Relaxed crystal structures

Ca3Sn4Te7 (R-3m), no spin, relaxed in r2SCAN+rVV10:
{"group": "R-3m", "cell": {"a": 4.49, "c": 77.681}, "sites": [["Ca", "3a", 0, 0, 0], ["Ca", "6c", 0, 0, 0.4287], ["Sn", "6c", 0, 0, 0.1432], ["Sn", "6c", 0, 0, 0.2856], ["Te", "3b", 0, 0, 0.5], ["Te", "6c", 0, 0, 0.0717], ["Te", "6c", 0, 0, 0.2142], ["Te", "6c", 0, 0, 0.357]]}

Ga3PTe3 (Pc), relaxed in r2SCAN+rVV10:
{"group": "Pc", "cell": {"a": 7.043, "b": 8.154, "c": 7.018, "beta": 109.16}, "sites": [["Ga", "2a", -0.008, 0.3728, -0.002], ["Ga", "2a", 0.4833, 0.1452, -0.013], ["Ga", "2a", 0.5083, 0.6098, 0.0166], ["Te", "2a", 0.1026, 0.8837, 0.3536], ["Te", "2a", 0.1142, 0.347, 0.3957], ["Te", "2a", 0.6518, 0.1247, 0.3867], ["P", "2a", 0.6292, 0.6203, 0.38]]}

HgCdGeTe4 (I-4), relaxed in r2SCAN+rVV10:
{"group": "I-4", "cell": {"a": 6.134, "c": 12.15}, "sites": [["Ge", "2a", 0, 0, 0], ["Cd", "2b", 0, 0, 0.5], ["Hg", "2c", 0, 0.5, 0.25], ["Te", "8g", 0.2648, 0.1991, 0.1343]]}
